Relaxed structures: I4/mmm MoSi2(110) on R-3m Bi2Te2Se(0001)

1 cell of MoSi2(110) on 1 of Bi2Te2Se(0001), with [1-1-1] along [1-210]; the film is strained by −4.6% and −4.8% in the plane and +1.0% along its normal. The learned potential PET-MAD placed the film on the substrate, for up to three pairs of terminations. DFT then relaxed up to 6 Å on each side of the interface, with the rest of the substrate held and the rest of the film rigid, and the same atoms of each slab alone.

The interface (6 Bi, 6 Mo, 3 Se, 12 Si and 6 Te atoms), relaxed in r2SCAN+rVV10:
33
Lattice="4.3063 0 0 -2.1532 3.7294 0 0 0 56" pbc="T T F"
Te 0.008 0.005 7.029
Bi 2.159 1.248 8.784
Se 0.005 2.49 10.635
Bi 0 0 12.471
Te 2.153 1.243 14.23
Te 0 2.486 17.334
Bi 0 0 19.093
Se 2.153 1.243 20.94
Bi 0 2.486 22.786
Te 0 0 24.545
Te 2.153 1.243 27.649
Bi 0 2.486 29.408
Se 4.295 0.006 31.283
Bi 2.111 1.256 33.053
Te -0.025 2.504 34.82
Si 0.013 0.005 37.565
Si 2.135 1.239 37.58
Mo -0.003 2.486 37.58
Mo 1.074 0.621 39.846
Si -1.075 1.866 39.848
Si 1.071 3.105 39.844
Mo -0.002 2.484 42.132
Si 0.001 0.001 42.157
Si 2.147 1.238 42.157
Mo 1.074 0.619 44.443
Si -1.075 1.862 44.443
Si 1.073 3.107 44.444
Si 2.152 1.24 46.741
Mo -0.004 2.481 46.702
Si 2.147 3.723 46.743
Mo 1.075 0.615 48.928
Si -1.067 1.866 49.044
Si 1.061 3.096 49.047

The strained slab of I4/mmm MoSi2(110) alone (6 Mo and 12 Si atoms), relaxed in r2SCAN+rVV10:
18
Lattice="4.3063 0 0 -2.1532 3.7294 0 0 0 25.6" pbc="T T F"
Si 0.009 0.007 7.045
Si 2.138 1.228 7.044
Mo -0.003 2.482 7.129
Si -1.073 1.865 9.33
Si 1.067 3.101 9.33
Mo 1.074 0.618 9.37
Si 2.151 1.237 11.644
Mo -0.002 2.483 11.646
Si 2.152 3.728 11.644
Mo 1.075 0.618 13.937
Si -1.074 1.86 13.938
Si 1.074 3.105 13.938
Si 2.154 1.238 16.235
Mo -0.003 2.479 16.196
Si 2.149 3.722 16.238
Mo 1.076 0.613 18.422
Si -1.066 1.865 18.538
Si 1.062 3.094 18.541
